Relaxed structures from a DFT study of these cases:
- a regular Si-Si bond with added F near the interface of Si4O5N2 on Si(001)
- a regular Si-Si bond near the interface of Si4O5N2 on Si(001)

They can include metastable forms and reference structures, such as a clean host or a free molecule. Learned potentials proposed many of the starting structures, and made any amorphous part.

A periodic cell (FH6N22O54Si154, charge -1), relaxed in r2SCAN:
237
Lattice="11.5491 0 0 0 11.5491 0 -0.5436 -0.5228 28.8671" pbc="T T T"
O 10.908 7.295 0.169
O 3.302 11.328 0.322
O 0.394 11.354 0.297
Si 10.299 11.42 0.5
Si 9.296 3.844 0.568
O 5.142 6.025 0.588
Si 4.568 7.538 0.649
Si 4.946 11.255 0.623
Si 2.193 3.559 0.652
Si 5.192 3.282 0.825
Si 9.464 7.453 1.008
Si 2.269 7.591 1.013
Si 1.844 11.354 1.118
Si 9.56 1.791 1.811
O 5.556 8.074 1.829
Si 5.467 5.237 2.034
Si 1.791 5.527 2.017
Si 9.551 9.584 1.963
Si 5.486 1.457 2.134
Si 1.836 1.829 2.231
Si 9.375 5.517 2.226
Si 5.534 9.665 2.283
Si 1.817 9.426 2.376
Si 7.583 1.722 3.264
Si 11.353 1.86 3.411
Si 7.387 5.604 3.414
Si 11.403 5.56 3.423
Si 7.614 9.654 3.39
Si 3.646 5.562 3.502
Si 11.34 9.457 3.513
Si 3.696 1.725 3.629
Si 3.689 9.568 3.735
Si 7.496 3.651 4.734
Si 7.498 7.61 4.703
Si 7.583 -0.065 4.819
Si 11.357 7.499 4.809
Si 11.365 11.449 4.782
Si 3.698 3.688 4.911
Si 11.38 3.706 4.856
Si 3.697 7.514 4.87
Si 3.642 11.448 5.05
Si 9.41 7.533 6.133
Si 9.48 -0.105 6.191
Si 1.746 3.685 6.235
Si 5.641 3.676 6.213
Si 9.418 3.704 6.159
Si 1.736 7.535 6.185
Si 5.639 7.557 6.181
Si 5.658 11.429 6.222
Si 1.669 -0.113 6.254
Si 9.424 5.631 7.538
Si 1.712 9.476 7.536
Si 5.618 9.482 7.55
Si 9.45 9.478 7.507
Si 1.727 1.784 7.612
Si 5.626 1.773 7.591
Si 9.463 1.797 7.564
Si 1.748 5.63 7.578
Si 5.649 5.629 7.551
Si 3.681 1.758 8.923
Si 7.544 1.771 8.93
Si 3.7 5.636 8.918
Si 7.537 5.635 8.944
Si 11.358 5.634 8.928
Si 3.652 9.498 8.873
Si 7.542 9.489 8.902
Si 11.361 9.486 8.905
Si 11.37 1.783 8.959
Si -0.166 -0.158 10.312
Si 3.663 -0.164 10.286
Si 7.53 -0.149 10.294
Si -0.167 3.699 10.297
Si 3.688 3.682 10.265
Si 7.532 3.689 10.271
Si -0.166 7.589 10.277
Si 3.665 7.599 10.259
Si 7.539 7.585 10.277
Si 5.585 -0.148 11.644
Si 1.776 3.663 11.646
Si 5.61 3.688 11.622
Si 9.444 3.657 11.619
Si 9.468 7.611 11.63
Si 5.593 7.662 11.609
Si 1.769 -0.169 11.696
Si 9.45 -0.141 11.663
Si 1.754 7.564 11.665
Si 5.548 5.693 12.845
Si 9.508 5.622 12.855
Si 5.572 1.761 13.01
Si 9.447 1.765 13.046
Si 1.767 5.593 12.977
Si 1.753 1.758 13.069
Si 1.811 9.465 13.094
Si 5.631 9.541 13.09
Si 9.448 9.515 13.055
Si 7.53 5.764 14.039
Si -0.194 5.436 14.279
Si 3.713 5.646 14.313
Si -0.194 1.731 14.438
Si 7.488 1.725 14.379
Si 3.694 1.821 14.437
Si -0.173 9.44 14.388
Si 3.751 9.464 14.515
Si 7.564 9.619 14.508
Si 7.347 3.856 15.297
Si -0.144 7.387 15.517
Si 7.544 7.536 15.587
Si -0.178 -0.21 15.797
Si 3.728 -0.092 15.808
Si 3.579 3.798 15.766
Si 3.806 7.463 15.829
Si -0.211 3.611 15.863
Si 7.619 -0.024 16.056
Si 9.101 3.849 16.749
Si 5.615 4.423 16.786
Si 9.495 7.075 16.78
Si 5.803 6.771 16.937
Si 1.714 7.432 16.905
F 1.785 9.164 16.886
Si 1.746 0.215 17.017
H 1.738 1.714 17.05
Si 1.714 4.526 17.096
Si 5.568 -0.057 17.307
N 9.312 5.419 17.428
Si 9.688 -0.038 17.469
O 8.309 2.752 17.779
O 5.344 10.093 18.211
O 6.039 3.936 18.34
N 5.654 1.324 18.435
N 9.779 7.632 18.419
O 10.238 1.114 18.537
O 6.291 6.958 18.502
O 1.376 7.463 18.508
O 9.478 10.234 18.458
Si 6.904 2.587 18.601
O 1.98 3.718 18.551
Si 9.725 6.006 18.961
Si 1.834 -0.071 19.344
Si 9.386 8.936 19.418
O 11.138 5.455 19.519
N 3.551 -0.12 19.624
O 3.406 8.645 19.61
Si 4.412 9.922 19.558
Si 4.534 1.304 19.789
Si 1.808 8.309 19.802
Si 7.143 7.052 19.877
Si 10.873 1.32 20.035
N 1.045 1.482 19.96
Si 1.922 3.044 20.017
N 7.796 8.659 20.006
O 7.402 2.309 20.111
N 8.492 5.922 20.13
N 1.181 9.961 20.062
N 3.484 2.515 20.57
O 7.559 -0.314 20.808
O 10.353 9.025 20.774
O 5.409 9.696 20.817
O 10.602 -0.009 20.912
O 10.141 2.496 20.896
Si 0.455 5.7 20.875
H 6.152 6.829 20.932
O 1.346 7.123 20.911
O 1.334 4.287 21.002
Si 7.012 9.733 21.062
Si 7.042 1.172 21.232
Si -0.109 10.187 21.177
N 5.363 1.142 21.349
Si 9.004 5.628 21.736
H 2.894 0.517 22.096
Si 3.873 1.607 22.066
N 10.728 5.837 22.066
O 8.6 4.14 22.231
Si 9.242 2.662 22.257
O 7.993 1.634 22.458
O 8.088 6.667 22.583
O 7.316 9.256 22.601
O 0.525 10.37 22.677
Si 7.223 7.807 23.318
O 5.632 7.424 23.373
O 3.941 2.048 23.643
O 10.166 2.446 23.561
H 1.282 4.765 23.731
Si 10.943 6.15 23.737
O 10.779 7.738 24.087
Si 0.998 10.891 24.16
H 7.068 4.386 24.345
N 0.852 5.461 24.326
O 3.218 8.093 24.341
O 2.507 -0.068 24.377
O 9.642 5.522 24.498
O 0.05 0.557 24.637
Si 4.699 7.516 24.69
Si 3.574 1.045 24.909
Si 10.482 1.675 24.938
N 7.824 7.75 24.927
N 0.868 9.486 25.129
N 7.1 4.955 25.18
Si 8.374 6.09 25.33
Si 10.896 8.756 25.348
O 4.908 0.277 25.421
O 4.59 6.034 25.383
O 9.78 9.919 25.437
Si 2.187 8.507 25.546
O 9.204 0.93 25.606
N 5.369 8.628 25.822
O 10.996 2.793 25.977
Si 1.344 5.556 25.974
Si 7.051 8.837 26.036
N 7.266 10.56 26.023
O 3.026 1.958 26.13
Si 5.724 5.151 26.174
O 1.808 7.083 26.229
Si 8.894 11.023 26.242
O 2.473 4.478 26.408
Si 5.925 -0.074 26.651
O 10.874 7.923 26.732
O 2.95 9.39 26.655
N 5.091 3.677 26.797
Si 3.397 3.289 27.015
N -0.003 5.263 27.016
N 8.858 6.165 26.957
Si 4.444 9.11 27.172
O 6.486 1.304 27.3
Si -0.4 3.621 27.347
O 6.283 6.041 27.425
Si 10.45 6.518 27.432
O 7.44 8.392 27.558
O 9.219 11.017 27.837
Si 6.074 2.757 27.928
N 5.094 10.546 27.88
Si 7.614 6.807 27.957
O 0.719 2.835 28.198
O 4.365 7.895 28.218
O 9.884 3.596 28.32
O 7.427 3.451 28.478
H 1.204 7.315 28.527
N 3.187 2.983 28.73

A periodic cell (FH6N22O54Si154, charge +3), relaxed in r2SCAN:
237
Lattice="11.5491 0 0 0 11.5491 0 -0.5436 -0.5228 28.8671" pbc="T T T"
O 10.908 7.292 0.162
O 0.388 11.346 0.332
O 3.304 11.329 0.365
Si 10.289 11.421 0.484
Si 2.192 3.548 0.634
Si 9.288 3.848 0.561
O 5.157 6.016 0.605
Si 4.581 7.529 0.648
Si 4.951 11.263 0.615
Si 5.198 3.275 0.802
Si 9.459 7.439 0.984
Si 2.274 7.579 0.996
Si 1.838 11.349 1.129
Si 9.547 1.791 1.817
O 5.556 8.077 1.84
Si 5.473 5.227 2.042
Si 1.784 5.521 2.026
Si 9.53 9.571 1.956
Si 5.492 1.466 2.152
Si 9.368 5.518 2.232
Si 1.823 1.836 2.253
Si 5.53 9.656 2.309
Si 1.805 9.395 2.386
Si 7.585 1.716 3.272
Si 11.337 1.857 3.411
Si 11.393 5.547 3.416
Si 7.388 5.595 3.42
Si 7.612 9.652 3.4
Si 3.638 5.537 3.496
Si 11.316 9.461 3.501
Si 3.692 1.715 3.627
Si 3.666 9.555 3.742
Si 7.49 3.648 4.742
Si 7.491 7.604 4.704
Si 7.579 -0.071 4.83
Si 11.352 7.491 4.802
Si 11.352 11.44 4.791
Si 3.686 3.678 4.925
Si 11.366 3.704 4.865
Si 3.693 7.49 4.873
Si 3.638 11.431 5.061
Si 9.4 7.527 6.122
Si 9.466 -0.108 6.201
Si 1.734 3.677 6.234
Si 5.636 3.666 6.212
Si 9.406 3.698 6.163
Si 1.725 7.528 6.175
Si 5.634 7.547 6.176
Si 5.654 11.421 6.226
Si 1.654 11.432 6.253
Si 5.631 5.62 7.546
Si 9.413 5.628 7.532
Si 1.709 9.464 7.529
Si 5.61 9.469 7.546
Si 9.442 9.466 7.5
Si 1.714 1.778 7.612
Si 5.613 1.768 7.591
Si 9.447 1.796 7.569
Si 1.734 5.623 7.572
Si 3.67 1.753 8.914
Si 7.526 1.766 8.932
Si 3.687 5.632 8.908
Si 7.524 5.631 8.936
Si 11.344 5.634 8.917
Si 3.644 9.484 8.863
Si 7.533 9.466 8.895
Si 11.348 9.476 8.892
Si 11.352 1.779 8.952
Si 3.651 7.588 10.249
Si -0.182 -0.167 10.289
Si 3.654 -0.172 10.262
Si 7.518 -0.168 10.271
Si -0.184 3.698 10.282
Si 3.672 3.678 10.251
Si 7.509 3.69 10.267
Si -0.181 7.581 10.266
Si 7.519 7.567 10.281
Si 5.574 -0.173 11.617
Si 9.432 -0.164 11.637
Si 1.759 3.661 11.624
Si 5.585 3.692 11.622
Si 9.429 3.65 11.608
Si 5.567 7.647 11.617
Si 9.456 7.596 11.629
Si 1.754 -0.175 11.658
Si 1.738 7.559 11.651
Si 9.48 5.607 12.858
Si 5.505 5.686 12.87
Si 1.74 1.748 13.027
Si 5.587 1.738 12.965
Si 9.411 1.742 13.009
Si 1.743 5.585 12.957
Si 9.416 9.507 13.043
Si 1.796 9.47 13.059
Si 5.62 9.536 13.083
Si 7.502 5.779 14.047
Si -0.199 5.442 14.278
Si 3.645 5.678 14.345
Si -0.182 9.452 14.349
Si -0.215 1.674 14.378
Si 7.473 1.717 14.376
Si 3.699 1.778 14.364
Si 3.718 9.498 14.488
Si 7.542 9.634 14.514
Si 7.307 3.855 15.272
Si -0.207 7.418 15.487
Si 7.5 7.555 15.587
Si 3.687 3.73 15.699
Si -0.21 -0.232 15.802
Si 3.742 -0.08 15.815
Si 11.195 3.546 15.785
Si 3.765 7.544 15.846
Si 7.611 -0.01 16.064
Si 9.019 3.853 16.764
Si 5.633 4.446 16.825
Si 9.445 7.091 16.792
H 1.69 1.722 16.926
Si 1.654 7.308 16.856
Si 1.735 0.118 17.035
Si 1.724 3.459 16.973
Si 5.768 6.808 16.971
Si 5.574 -0.028 17.338
N 9.26 5.425 17.396
F 1.705 5.775 17.434
Si 9.672 -0.039 17.498
O 8.288 2.746 17.786
O 1.32 8.243 18.133
O 5.341 10.115 18.206
O 6.047 3.958 18.361
N 9.761 7.621 18.421
O 10.257 1.117 18.539
N 5.64 1.352 18.453
O 6.275 6.982 18.514
O 9.473 10.221 18.455
Si 6.895 2.595 18.638
O 2.025 3.509 18.55
Si 9.669 5.987 18.949
Si 1.84 -0.02 19.435
O 11.089 5.39 19.437
Si 9.38 8.93 19.435
N 3.556 -0.092 19.619
O 3.394 8.684 19.575
Si 4.421 9.944 19.566
Si 1.774 8.468 19.68
Si 4.545 1.32 19.837
Si 7.121 7.062 19.909
N 1.025 1.474 20.011
N 7.793 8.662 20.021
Si 10.839 1.324 20.068
O 7.408 2.317 20.131
Si 1.928 3 20.102
N 8.458 5.911 20.124
N 1.176 10.057 20.121
O 1.306 7.119 20.529
N 3.485 2.506 20.636
O 7.567 -0.303 20.806
Si 0.423 5.707 20.767
O 10.375 9.03 20.762
O 5.412 9.711 20.815
O 10.544 0.003 20.937
O 10.136 2.524 20.895
O 1.338 4.32 20.925
H 6.114 6.841 20.945
Si 7.017 9.747 21.082
Si -0.141 10.221 21.226
Si 7.063 1.177 21.262
N 5.383 1.146 21.373
Si 9.01 5.65 21.733
N 10.755 5.882 22.008
H 2.942 0.478 22.126
Si 3.901 1.587 22.126
O 8.623 4.165 22.239
Si 9.256 2.684 22.28
O 8.012 1.651 22.477
O 8.098 6.711 22.548
O 7.317 9.28 22.614
O 0.49 10.395 22.712
Si 7.228 7.823 23.323
O 5.64 7.437 23.369
O 10.201 2.453 23.558
O 3.955 2.04 23.686
H 1.266 4.737 23.737
Si 10.966 6.171 23.705
O 10.805 7.755 24.06
Si 0.995 10.901 24.199
H 7.065 4.385 24.322
N 0.862 5.469 24.307
O 3.221 8.102 24.346
O 2.51 -0.074 24.388
O 9.651 5.543 24.444
O 0.062 0.573 24.68
Si 4.701 7.517 24.685
Si 3.575 1.025 24.942
Si 10.479 1.681 24.947
N 7.837 7.747 24.925
N 0.873 9.489 25.148
N 7.108 4.949 25.16
Si 8.386 6.081 25.308
Si 10.899 8.757 25.338
O 4.908 0.256 25.444
O 4.593 6.029 25.368
O 9.785 9.921 25.422
O 9.189 0.933 25.586
Si 2.193 8.508 25.555
N 5.378 8.618 25.828
O 10.963 2.806 25.989
Si 1.348 5.556 25.962
Si 7.061 8.827 26.038
N 7.273 10.549 26.033
O 3.022 1.935 26.162
Si 5.729 5.147 26.151
O 1.81 7.081 26.23
Si 8.898 11.024 26.224
O 2.471 4.47 26.399
Si 5.939 -0.085 26.658
O 10.865 7.917 26.718
O 2.955 9.382 26.675
N 5.093 3.672 26.787
N 8.865 6.141 26.94
Si 3.4 3.288 27
N 0.008 5.263 27.016
Si 4.453 9.1 27.171
O 6.498 1.293 27.31
Si -0.402 3.63 27.35
O 6.281 6.026 27.416
Si 10.451 6.513 27.418
O 7.453 8.376 27.559
O 9.236 11.029 27.824
Si 6.083 2.754 27.903
Si 7.617 6.785 27.932
N 5.101 10.537 27.895
O 0.717 2.825 28.193
O 4.38 7.896 28.234
O 9.907 3.616 28.362
O 7.429 3.451 28.472
H 1.2 7.314 28.517
N 3.189 2.986 28.734

A periodic cell (FH6N22O54Si154, net moment 1 μB), relaxed in r2SCAN:
237
Lattice="11.5491 0 0 0 11.5491 0 -0.5436 -0.5228 28.8671" pbc="T T T"
O 10.91 7.291 0.17
O 3.304 11.33 0.324
O 0.396 11.357 0.301
Si 10.302 11.419 0.503
Si 9.297 3.841 0.565
O 5.144 6.025 0.591
Si 4.946 11.253 0.625
Si 2.194 3.559 0.662
Si 4.57 7.537 0.653
Si 5.193 3.281 0.83
Si 9.466 7.451 1.009
Si 2.27 7.592 1.012
Si 1.846 11.356 1.12
Si 9.561 1.79 1.812
O 5.553 8.073 1.838
Si 5.47 5.237 2.035
Si 1.793 5.531 2.02
Si 9.554 9.583 1.963
Si 5.487 1.456 2.138
Si 1.838 1.829 2.237
Si 9.38 5.515 2.225
Si 5.535 9.665 2.284
Si 1.819 9.427 2.376
Si 7.585 1.724 3.264
Si 11.353 1.863 3.412
Si 7.391 5.607 3.412
Si 11.405 5.563 3.424
Si 7.617 9.657 3.388
Si 3.648 5.565 3.502
Si 11.341 9.461 3.513
Si 3.699 1.727 3.633
Si 3.689 9.572 3.737
Si 7.498 3.655 4.732
Si 7.5 7.613 4.699
Si 7.585 -0.062 4.819
Si 11.359 7.503 4.807
Si 11.365 11.453 4.783
Si 3.699 3.693 4.912
Si 11.381 3.71 4.856
Si 3.699 7.518 4.869
Si 3.643 11.452 5.053
Si 9.411 7.538 6.128
Si 9.48 -0.1 6.191
Si 1.747 3.691 6.234
Si 5.644 3.683 6.21
Si 9.418 3.71 6.157
Si 1.737 7.541 6.183
Si 5.641 7.563 6.177
Si 5.661 11.434 6.223
Si 1.669 -0.107 6.254
Si 5.65 5.637 7.547
Si 9.424 5.639 7.535
Si 1.712 9.481 7.533
Si 5.62 9.486 7.546
Si 9.451 9.482 7.503
Si 1.727 1.791 7.61
Si 5.628 1.782 7.589
Si 9.461 1.805 7.563
Si 1.748 5.637 7.575
Si 3.683 1.768 8.919
Si 7.543 1.783 8.931
Si 3.701 5.646 8.912
Si 7.537 5.646 8.939
Si 11.357 5.644 8.923
Si 3.653 9.504 8.868
Si 7.544 9.492 8.898
Si 11.361 9.493 8.901
Si 11.368 1.793 8.956
Si 3.665 -0.156 10.276
Si -0.17 -0.15 10.305
Si 7.529 -0.145 10.283
Si -0.17 3.711 10.292
Si 3.691 3.693 10.259
Si 7.533 3.706 10.269
Si -0.169 7.597 10.274
Si 3.665 7.607 10.255
Si 7.538 7.59 10.28
Si 5.586 -0.143 11.633
Si 1.775 3.676 11.634
Si 5.61 3.705 11.621
Si 9.444 3.675 11.619
Si 9.468 7.619 11.632
Si 5.589 7.67 11.61
Si 1.769 -0.158 11.681
Si 9.445 -0.136 11.651
Si 1.752 7.577 11.659
Si 9.508 5.636 12.868
Si 5.545 5.706 12.855
Si 5.587 1.769 12.99
Si 9.425 1.773 13.025
Si 1.765 5.603 12.968
Si 1.752 1.772 13.051
Si 1.808 9.481 13.082
Si 9.436 9.526 13.051
Si 5.634 9.553 13.086
Si 7.528 5.781 14.048
Si -0.179 5.46 14.291
Si 3.696 5.673 14.318
Si -0.209 1.716 14.393
Si 7.484 1.728 14.383
Si 3.704 1.818 14.4
Si -0.177 9.473 14.371
Si 3.747 9.5 14.501
Si 7.559 9.634 14.514
Si 7.332 3.863 15.291
Si -0.164 7.421 15.52
Si 7.538 7.553 15.595
Si 3.647 3.789 15.732
Si -0.191 -0.183 15.798
Si 3.727 -0.057 15.811
Si 11.248 3.585 15.813
Si 3.815 7.495 15.828
Si 7.615 -0.015 16.066
Si 9.056 3.858 16.767
Si 5.633 4.441 16.812
Si 9.482 7.086 16.797
Si 1.715 7.732 16.846
F 1.775 9.374 16.927
Si 1.736 0.276 17.01
H 1.709 1.782 17.003
Si 1.699 4.101 17.028
Si 5.806 6.791 16.959
Si 5.565 -0.047 17.315
N 9.306 5.425 17.428
Si 9.681 -0.037 17.483
O 8.296 2.755 17.795
O 5.338 10.094 18.201
N 5.644 1.327 18.45
O 6.036 3.941 18.358
O 1.427 7.477 18.421
N 9.793 7.628 18.43
O 6.293 6.966 18.517
O 9.49 10.222 18.457
O 10.235 1.113 18.55
Si 6.894 2.584 18.625
O 1.988 3.635 18.573
Si 9.725 5.999 18.968
Si 1.833 -0.075 19.344
Si 9.393 8.93 19.43
O 11.142 5.432 19.501
N 3.548 -0.132 19.624
O 3.413 8.634 19.588
Si 4.418 9.915 19.556
Si 4.533 1.289 19.813
Si 1.817 8.294 19.772
Si 7.147 7.051 19.897
N 1.036 1.454 19.985
N 7.803 8.656 20.013
N 1.176 9.941 20.027
Si 10.86 1.299 20.057
O 7.396 2.306 20.128
Si 1.917 2.996 20.069
N 8.493 5.915 20.133
N 3.481 2.49 20.601
O 7.564 -0.318 20.809
O 1.348 7.095 20.843
O 10.367 9.002 20.779
O 5.415 9.688 20.808
O 10.597 -0.04 20.915
O 10.137 2.477 20.913
Si 0.446 5.677 20.866
H 6.15 6.826 20.943
O 1.326 4.264 20.996
Si 7.017 9.73 21.071
Si 7.046 1.163 21.249
Si -0.095 10.166 21.177
N 5.367 1.122 21.363
Si 9.003 5.624 21.744
H 2.913 0.481 22.113
Si 3.881 1.579 22.097
N 10.732 5.83 22.059
O 8.595 4.136 22.229
Si 9.24 2.659 22.277
O 7.993 1.627 22.474
O 8.089 6.676 22.572
O 7.315 9.256 22.606
O 0.566 10.354 22.659
Si 7.223 7.805 23.326
O 5.634 7.421 23.374
O 10.165 2.456 23.576
O 3.942 2.037 23.661
Si 10.946 6.145 23.739
H 1.229 4.697 23.762
O 10.787 7.732 24.082
Si 1.007 10.88 24.157
N 0.853 5.451 24.323
O 3.221 8.09 24.34
O 2.511 -0.075 24.388
H 7.065 4.375 24.35
O 9.635 5.519 24.482
O 0.044 0.545 24.602
Si 4.7 7.512 24.693
Si 3.576 1.034 24.931
Si 10.49 1.667 24.944
N 7.827 7.745 24.93
N 0.869 9.479 25.126
N 7.098 4.949 25.181
Si 8.373 6.081 25.332
Si 10.897 8.749 25.348
O 4.913 0.27 25.43
O 4.59 6.029 25.384
O 9.783 9.912 25.434
Si 2.189 8.5 25.546
O 9.213 0.924 25.611
N 5.371 8.623 25.824
O 11.025 2.775 25.979
Si 1.343 5.546 25.975
Si 7.053 8.833 26.04
N 7.27 10.555 26.027
O 3.024 1.947 26.148
Si 5.722 5.146 26.177
O 1.804 7.075 26.221
Si 8.898 11.016 26.246
O 2.471 4.467 26.406
Si 5.932 -0.079 26.66
O 10.875 7.913 26.728
O 2.95 9.381 26.657
N 5.09 3.672 26.801
Si 3.397 3.285 27.023
N -0.002 5.253 27.017
N 8.86 6.156 26.957
Si 4.446 9.106 27.174
O 6.491 1.301 27.307
Si -0.396 3.611 27.35
O 6.284 6.038 27.425
Si 10.452 6.509 27.433
O 7.445 8.385 27.56
O 9.223 11.009 27.839
Si 6.074 2.754 27.933
N 5.096 10.541 27.884
Si 7.616 6.8 27.958
O 0.717 2.831 28.213
O 4.37 7.893 28.222
O 9.876 3.58 28.306
O 7.422 3.454 28.487
H 1.205 7.316 28.525
N 3.187 2.985 28.738

A periodic cell (FH6N22O54Si154, charge -1), relaxed in r2SCAN:
237
Lattice="11.5491 0 0 0 11.5491 0 -0.5436 -0.5228 28.8671" pbc="T T T"
O 10.898 7.298 0.166
O 3.295 11.326 0.317
O 0.385 11.351 0.292
Si 10.29 11.42 0.49
Si 2.188 3.556 0.636
Si 9.287 3.848 0.581
O 5.138 6.026 0.588
Si 4.938 11.25 0.622
Si 4.561 7.536 0.65
Si 5.196 3.286 0.822
Si 9.452 7.451 1.003
Si 2.26 7.595 1.007
Si 1.836 11.353 1.112
Si 9.549 1.789 1.808
O 5.541 8.074 1.837
Si 5.458 5.239 2.035
Si 1.776 5.527 2.002
Si 9.538 9.585 1.956
Si 5.477 1.458 2.129
Si 1.825 1.83 2.219
Si 9.355 5.523 2.233
Si 5.521 9.665 2.286
Si 1.807 9.428 2.375
Si 7.572 1.725 3.261
Si 11.343 1.862 3.404
Si 7.37 5.614 3.42
Si 11.391 5.564 3.415
Si 7.603 9.66 3.389
Si 3.628 5.564 3.492
Si 11.326 9.462 3.508
Si 3.684 1.729 3.62
Si 3.675 9.572 3.738
Si 7.483 3.656 4.73
Si 7.484 7.617 4.705
Si 7.57 -0.058 4.819
Si 11.368 3.71 4.847
Si 11.344 7.502 4.803
Si 11.351 11.455 4.78
Si 3.681 3.693 4.902
Si 3.683 7.515 4.866
Si 3.629 -0.092 5.048
Si 9.398 7.536 6.129
Si 5.644 -0.109 6.223
Si 9.466 -0.096 6.192
Si 1.732 3.692 6.228
Si 5.624 3.684 6.202
Si 9.407 3.711 6.151
Si 1.722 7.54 6.182
Si 5.624 7.561 6.18
Si 1.655 -0.104 6.252
Si 5.633 5.631 7.547
Si 9.412 5.634 7.535
Si 1.697 9.482 7.53
Si 5.603 9.488 7.544
Si 9.437 9.482 7.501
Si 1.711 1.795 7.609
Si 5.608 1.79 7.587
Si 9.447 1.812 7.564
Si 1.733 5.634 7.574
Si 3.664 1.775 8.921
Si 7.524 1.796 8.927
Si 3.684 5.644 8.915
Si 7.524 5.628 8.938
Si 11.345 5.642 8.926
Si 3.637 9.506 8.867
Si 7.528 9.487 8.894
Si 11.346 9.495 8.899
Si 11.354 1.8 8.959
Si 3.65 -0.151 10.272
Si -0.183 -0.146 10.301
Si 7.514 -0.137 10.263
Si -0.179 3.714 10.306
Si 3.673 3.696 10.272
Si 7.519 3.701 10.296
Si -0.183 7.598 10.272
Si 3.644 7.607 10.253
Si 7.517 7.574 10.265
Si 5.581 -0.148 11.615
Si 9.422 -0.132 11.635
Si 5.585 3.699 11.645
Si 9.442 3.662 11.645
Si 9.444 7.601 11.615
Si 5.573 7.652 11.599
Si 1.756 -0.15 11.677
Si 1.763 3.691 11.658
Si 1.736 7.588 11.664
Si 9.5 5.636 12.881
Si 5.5 5.707 12.879
Si 5.573 1.742 12.998
Si 1.748 5.627 12.992
Si 9.396 9.518 13.004
Si 9.445 1.747 13.051
Si 1.749 1.774 13.057
Si 1.789 9.496 13.084
Si 5.625 9.542 13.052
Si 7.505 5.788 14.038
Si -0.194 5.517 14.326
Si -0.234 9.52 14.32
Si -0.182 1.698 14.436
Si 7.479 1.73 14.38
Si 3.695 1.804 14.418
Si 3.661 5.738 14.376
Si 3.757 9.551 14.474
Si 7.539 9.631 14.49
Si 7.318 3.874 15.285
Si -0.186 7.529 15.504
Si 7.511 7.556 15.586
Si 3.637 3.785 15.708
Si -0.112 -0.238 15.836
Si -0.295 3.602 15.8
Si 3.656 -0.076 15.854
Si 3.772 7.629 15.858
Si 7.611 -0.02 16.049
Si 9.059 3.865 16.744
Si 5.609 4.452 16.807
Si 9.469 7.11 16.778
Si 5.762 6.814 16.945
Si 1.668 7.498 16.899
H 1.769 1.805 16.999
Si 1.741 3.296 17.004
Si 1.782 10.667 17.018
F 1.749 5.862 17.157
Si 5.548 -0.054 17.296
Si 9.699 -0.053 17.45
N 9.307 5.437 17.4
O 8.289 2.771 17.775
O 5.358 10.088 18.198
O 6.029 3.948 18.35
N 5.646 1.33 18.433
N 9.756 7.633 18.423
O 1.213 7.894 18.41
O 10.209 1.12 18.515
O 6.291 6.971 18.5
O 9.485 10.23 18.456
Si 6.89 2.59 18.603
O 1.995 3.671 18.587
Si 9.718 6.004 18.943
Si 1.83 -0.137 19.293
Si 9.391 8.941 19.426
O 11.136 5.442 19.479
Si 4.414 9.915 19.537
N 3.554 -0.126 19.594
O 3.406 8.634 19.601
Si 4.532 1.286 19.794
Si 1.796 8.374 19.817
N 1.043 1.433 19.892
Si 7.147 7.051 19.875
Si 10.868 1.304 20.002
Si 1.916 2.98 20.049
N 7.801 8.655 20.013
O 7.404 2.309 20.107
N 8.491 5.909 20.119
N 1.224 9.986 20.215
N 3.475 2.477 20.604
O 7.567 -0.322 20.802
Si 0.458 5.668 20.831
O 1.382 7.064 20.788
O 10.359 9.033 20.781
O 5.408 9.694 20.801
O 10.578 -0.005 20.898
O 10.167 2.495 20.875
H 6.155 6.821 20.927
O 1.311 4.242 20.992
Si 7.009 9.73 21.059
Si 7.055 1.165 21.225
Si -0.128 10.21 21.228
N 5.377 1.125 21.348
Si 9.016 5.624 21.723
N 10.746 5.844 22.04
H 2.935 0.448 22.11
Si 3.886 1.561 22.08
Si 9.271 2.65 22.241
O 8.633 4.133 22.225
O 8.016 1.629 22.443
O 8.095 6.662 22.569
O 7.307 9.251 22.598
O 0.418 10.421 22.756
Si 7.224 7.798 23.308
O 5.633 7.414 23.369
O 10.197 2.415 23.543
O 3.944 2.025 23.649
H 1.299 4.771 23.726
Si 10.955 6.151 23.719
O 10.794 7.738 24.076
Si 0.976 10.909 24.215
H 7.07 4.381 24.33
N 0.856 5.457 24.322
O 3.216 8.088 24.343
O 2.497 -0.073 24.392
O 9.65 5.526 24.478
O 0.069 0.584 24.748
Si 4.698 7.508 24.685
Si 3.571 1.033 24.919
N 7.828 7.742 24.917
Si 10.463 1.684 24.954
N 7.104 4.947 25.167
N 0.867 9.484 25.154
Si 8.38 6.081 25.318
Si 10.894 8.752 25.342
O 4.902 0.261 25.428
O 4.591 6.023 25.373
O 9.779 9.918 25.424
O 9.173 0.926 25.582
Si 2.189 8.504 25.552
N 5.371 8.614 25.819
O 10.912 2.828 25.991
Si 1.345 5.553 25.972
Si 7.053 8.826 26.027
N 7.261 10.549 26.02
O 3.026 1.953 26.135
Si 5.727 5.142 26.162
O 1.809 7.08 26.231
Si 8.887 11.019 26.23
O 2.475 4.475 26.401
Si 5.924 -0.086 26.654
O 10.861 7.92 26.725
O 2.958 9.384 26.658
N 5.094 3.669 26.79
N 8.86 6.151 26.948
Si 3.399 3.288 27.012
N 0.002 5.269 27.02
Si 4.452 9.099 27.172
O 6.481 1.293 27.302
Si -0.41 3.634 27.361
O 6.284 6.031 27.415
Si 10.447 6.516 27.429
O 7.446 8.38 27.547
O 9.218 11.022 27.823
Si 6.08 2.752 27.922
Si 7.615 6.794 27.946
N 5.098 10.534 27.884
O 0.729 2.828 28.168
O 4.372 7.885 28.218
O 9.916 3.634 28.386
O 7.447 3.438 28.451
H 1.196 7.33 28.522
N 3.19 2.986 28.727
